Relaxed structures from a DFT study of interstitial H at the Σ11 (113)[1-10] symmetric tilt grain boundary in L12 Al3Sc

They can include metastable forms and reference structures, such as a clean host or a free molecule. Learned potentials proposed many of the starting structures, and made any amorphous part.

A slab (Al132HSc44), relaxed in r2SCAN with the first 24 atoms held:
177
Lattice="11.5587 0 0 -2.8897 9.5839 0 0 0 39.16" pbc="T T F"
Sc -1.445 7.403 18.724
Sc 4.334 7.403 18.724
Al -0.007 2.579 18.839
Al 2.896 2.579 18.839
Al 5.773 2.579 18.839
Al 8.675 2.579 18.839
Al 1.444 7.412 18.81
Al 7.224 7.412 18.81
Al 4.334 4.71 20.189
Al 10.114 4.71 20.189
Sc 1.444 4.84 20.193
Sc 7.224 4.84 20.193
Al 0.034 9.574 20.193
Al 2.855 9.574 20.193
Al 5.814 9.574 20.193
Al 8.635 9.574 20.193
Al -0.008 2.581 21.546
Al 2.897 2.581 21.546
Al 5.772 2.581 21.546
Al 8.677 2.581 21.546
Al 1.444 7.412 21.581
Al 7.224 7.412 21.581
Sc -1.445 7.401 21.663
Sc 4.334 7.401 21.663
H 5.907 1.77 6.411
Sc 1.448 4.724 6.499
Sc 7.235 4.73 6.519
Al -1.443 4.989 6.547
Al 4.341 4.991 6.538
Al 2.837 9.511 6.545
Al 0.071 9.528 6.578
Al 5.777 9.563 6.567
Al 8.541 9.552 6.582
Al 1.435 2.095 7.546
Sc 4.35 2.237 7.609
Al 0.023 6.99 7.618
Al 5.801 6.998 7.628
Al 8.643 6.995 7.617
Al 7.248 2.123 7.695
Sc 10.093 2.255 7.65
Al 2.877 6.96 7.651
Al -0.002 4.364 8.935
Al 2.895 4.362 8.935
Al 5.769 4.365 8.937
Al 8.676 4.375 8.953
Sc -1.455 9.122 8.979
Sc 4.331 9.117 9.01
Al 1.448 9.16 8.967
Al 7.207 9.157 8.979
Al 0.009 1.761 10.144
Al 2.885 1.753 10.136
Al -1.444 6.522 10.126
Al 4.335 6.51 10.138
Al 5.783 1.758 10.152
Al 8.672 1.757 10.179
Sc 1.447 6.524 10.21
Sc 7.222 6.523 10.214
Al 1.447 3.929 11.425
Sc 4.333 3.926 11.423
Al 7.227 3.926 11.429
Sc 10.121 3.934 11.426
Al -0.006 8.708 11.424
Al 2.89 8.707 11.431
Al 5.776 8.708 11.434
Al 8.675 8.71 11.425
Sc 1.446 1.321 12.64
Al 4.332 1.313 12.644
Sc 7.222 1.317 12.647
Al 10.115 1.315 12.646
Al -0.003 6.101 12.667
Al 2.894 6.1 12.666
Al 5.774 6.098 12.665
Al 8.677 6.102 12.666
Al -0.003 3.493 13.895
Al 2.893 3.491 13.893
Al 5.776 3.492 13.894
Al 8.673 3.493 13.896
Al -1.444 8.284 13.891
Sc 1.445 8.289 13.886
Al 4.333 8.283 13.897
Sc 7.225 8.287 13.884
Al 0.003 0.882 15.12
Al 2.886 0.882 15.119
Al 5.781 0.882 15.122
Al 8.666 0.882 15.121
Al 1.445 5.671 15.141
Al 7.225 5.67 15.142
Sc -1.444 5.664 15.164
Sc 4.335 5.663 15.162
Al 5.782 7.85 16.343
Al 0.001 7.851 16.342
Al 2.887 7.85 16.343
Al 8.666 7.851 16.342
Sc 1.445 3.052 16.357
Al 4.334 3.052 16.385
Sc 7.224 3.052 16.357
Al 10.114 3.052 16.385
Sc 4.333 0.418 17.576
Sc 10.113 0.418 17.576
Al 1.444 0.471 17.634
Al 7.224 0.47 17.634
Al 0.009 5.195 17.641
Al 2.88 5.196 17.641
Al 5.789 5.196 17.64
Al 8.659 5.197 17.642
Al 0.009 5.197 22.746
Al 2.879 5.197 22.745
Al 5.789 5.197 22.746
Al 8.659 5.197 22.745
Sc 4.334 0.42 22.807
Sc 10.114 0.42 22.807
Al 1.445 0.47 22.754
Al 7.224 0.47 22.754
Sc 1.445 3.051 24.02
Al 4.335 3.053 24.006
Sc 7.224 3.051 24.02
Al 10.114 3.053 24.006
Al 2.888 7.854 24.05
Al 8.667 7.854 24.05
Al 0.001 7.854 24.05
Al 5.78 7.854 24.05
Sc -1.445 5.668 25.231
Al 1.445 5.674 25.228
Sc 4.334 5.668 25.231
Al 7.224 5.673 25.228
Al 0.004 0.879 25.263
Al 2.886 0.88 25.263
Al 5.783 0.879 25.263
Al 8.665 0.88 25.263
Al 0.005 3.493 26.49
Al 2.885 3.493 26.49
Al 5.784 3.493 26.49
Al 8.664 3.493 26.49
Al -1.445 8.278 26.522
Sc 1.445 8.291 26.511
Al 4.335 8.278 26.522
Sc 7.224 8.291 26.511
Sc 1.445 1.318 27.739
Al 4.334 1.319 27.719
Sc 7.224 1.318 27.739
Al 10.114 1.319 27.719
Al 0.007 6.089 27.718
Al 2.883 6.089 27.717
Al 5.787 6.089 27.718
Al 8.663 6.089 27.717
Sc 4.334 3.908 28.937
Sc 10.113 3.908 28.936
Al 1.445 3.902 29.03
Al 7.224 3.902 29.03
Al 0.012 8.73 29.002
Al 2.877 8.73 29.004
Al 5.792 8.73 29.002
Al 8.656 8.73 29.003
Al 0 1.754 30.217
Al 2.889 1.753 30.219
Al 5.779 1.754 30.217
Al 8.669 1.753 30.219
Al -1.445 6.541 30.157
Sc 1.445 6.509 30.168
Al 4.335 6.541 30.157
Sc 7.224 6.509 30.167
Al -0.025 4.38 31.531
Al 2.914 4.38 31.531
Al 5.755 4.38 31.531
Al 8.693 4.38 31.531
Sc -1.445 9.216 31.492
Sc 4.334 9.216 31.492
Al 1.445 9.074 31.6
Al 7.224 9.075 31.6
Al 1.445 2.37 32.603
Al 7.224 2.37 32.603
Al -0.084 6.944 32.563
Al 2.973 6.943 32.561
Al 5.697 6.944 32.563
Al 8.751 6.943 32.561
Sc 4.334 2.117 32.659
Sc 10.113 2.117 32.659

A slab (Al132HSc44), relaxed in r2SCAN with the first 24 atoms held:
177
Lattice="11.5587 0 0 -2.8897 9.5839 0 0 0 39.16" pbc="T T F"
Sc -1.445 7.403 18.724
Sc 4.334 7.403 18.724
Al -0.007 2.579 18.839
Al 2.896 2.579 18.839
Al 5.773 2.579 18.839
Al 8.675 2.579 18.839
Al 1.444 7.412 18.81
Al 7.224 7.412 18.81
Al 4.334 4.71 20.189
Al 10.114 4.71 20.189
Sc 1.444 4.84 20.193
Sc 7.224 4.84 20.193
Al 0.034 9.574 20.193
Al 2.855 9.574 20.193
Al 5.814 9.574 20.193
Al 8.635 9.574 20.193
Al -0.008 2.581 21.546
Al 2.897 2.581 21.546
Al 5.772 2.581 21.546
Al 8.677 2.581 21.546
Al 1.444 7.412 21.581
Al 7.224 7.412 21.581
Sc -1.445 7.401 21.663
Sc 4.334 7.401 21.663
H 5.208 3.786 6.007
Sc 7.141 4.681 6.544
Sc 1.385 4.76 6.525
Al -1.483 4.978 6.544
Al 5.721 0.011 6.571
Al 0.104 9.582 6.592
Al 5.854 9.571 6.582
Al 8.577 9.558 6.593
Al 4.29 5.093 6.69
Al 1.452 2.116 7.541
Al 7.251 2.091 7.61
Sc 4.378 2.307 7.605
Al -0.028 7.006 7.614
Al 5.835 7.022 7.625
Al 8.624 6.984 7.621
Al 2.77 7.079 7.589
Sc 10.114 2.251 7.663
Al -0.024 4.367 8.945
Al 2.866 4.337 8.954
Al 5.788 4.37 9.01
Al 8.661 4.369 8.951
Sc -1.455 9.129 8.981
Sc 4.333 9.115 8.987
Al 1.438 9.181 8.986
Al 7.224 9.164 8.996
Al 0.015 1.766 10.15
Al 2.881 1.766 10.132
Al -1.449 6.521 10.129
Al 4.336 6.508 10.115
Al 5.785 1.758 10.154
Al 8.655 1.761 10.159
Sc 1.441 6.518 10.189
Sc 7.227 6.53 10.232
Al 1.438 3.932 11.438
Sc 4.327 3.929 11.435
Al 7.225 3.929 11.449
Sc 10.112 3.931 11.427
Al -0.007 8.708 11.42
Al 2.893 8.702 11.421
Al 5.775 8.709 11.428
Al 8.678 8.711 11.43
Sc 1.446 1.321 12.642
Al 4.333 1.312 12.638
Sc 7.222 1.313 12.646
Al 10.115 1.314 12.644
Al -0.007 6.102 12.663
Al 2.89 6.1 12.662
Al 5.771 6.101 12.671
Al 8.677 6.102 12.673
Al -0.005 3.493 13.896
Al 2.891 3.491 13.895
Al 5.775 3.49 13.898
Al 8.675 3.489 13.9
Al -1.444 8.284 13.894
Sc 1.445 8.288 13.878
Al 4.334 8.281 13.896
Sc 7.224 8.288 13.885
Al 0.002 0.883 15.119
Al 2.885 0.881 15.118
Al 5.779 0.881 15.119
Al 8.666 0.881 15.121
Al 1.444 5.671 15.139
Al 7.224 5.669 15.144
Sc -1.445 5.664 15.165
Sc 4.333 5.662 15.162
Al 2.886 7.85 16.341
Al 5.781 7.85 16.343
Al 0.003 7.851 16.341
Al 8.666 7.851 16.343
Sc 1.444 3.053 16.357
Al 4.334 3.052 16.387
Sc 7.224 3.05 16.358
Al 10.113 3.052 16.387
Sc 4.334 0.418 17.575
Sc 10.113 0.418 17.576
Al 1.445 0.47 17.632
Al 7.224 0.47 17.635
Al 0.009 5.196 17.641
Al 2.88 5.197 17.641
Al 5.788 5.196 17.641
Al 8.659 5.196 17.642
Al 0.01 5.197 22.746
Al 2.88 5.197 22.745
Al 5.789 5.197 22.746
Al 8.659 5.197 22.745
Sc 4.335 0.42 22.807
Sc 10.114 0.42 22.807
Al 1.445 0.47 22.754
Al 7.224 0.47 22.754
Sc 1.445 3.051 24.02
Al 4.335 3.053 24.006
Sc 7.224 3.051 24.02
Al 10.114 3.053 24.006
Al 2.888 7.854 24.05
Al 0.001 7.854 24.05
Al 5.78 7.854 24.05
Al 8.667 7.854 24.05
Sc -1.445 5.668 25.231
Al 1.445 5.673 25.228
Sc 4.335 5.668 25.231
Al 7.224 5.673 25.228
Al 0.004 0.879 25.263
Al 2.886 0.88 25.263
Al 5.783 0.879 25.263
Al 8.666 0.88 25.263
Al 0.005 3.493 26.49
Al 2.885 3.493 26.49
Al 5.784 3.493 26.49
Al 8.665 3.493 26.49
Al -1.444 8.278 26.522
Sc 1.445 8.291 26.511
Al 4.335 8.278 26.522
Sc 7.224 8.291 26.511
Sc 1.445 1.318 27.739
Al 4.335 1.319 27.719
Sc 7.224 1.318 27.739
Al 10.114 1.319 27.719
Al 0.007 6.089 27.718
Al 2.884 6.089 27.717
Al 5.787 6.089 27.718
Al 8.663 6.089 27.717
Sc 4.334 3.908 28.937
Sc 10.114 3.908 28.937
Al 1.445 3.902 29.03
Al 7.224 3.902 29.03
Al 0.012 8.73 29.002
Al 2.877 8.73 29.004
Al 5.792 8.73 29.002
Al 8.656 8.73 29.003
Al 0 1.753 30.218
Al 2.889 1.753 30.219
Al 5.779 1.753 30.218
Al 8.669 1.753 30.219
Al -1.445 6.541 30.157
Sc 1.445 6.509 30.167
Al 4.335 6.541 30.157
Sc 7.224 6.509 30.167
Al -0.024 4.38 31.531
Al 2.914 4.38 31.531
Al 5.755 4.38 31.531
Al 8.694 4.38 31.531
Sc -1.445 9.216 31.492
Sc 4.334 9.216 31.492
Al 1.445 9.074 31.6
Al 7.224 9.074 31.6
Al 1.445 2.37 32.603
Al 7.225 2.37 32.603
Al -0.083 6.944 32.563
Al 2.973 6.943 32.561
Al 5.696 6.944 32.563
Al 8.752 6.943 32.561
Sc 4.334 2.117 32.66
Sc 10.114 2.117 32.66
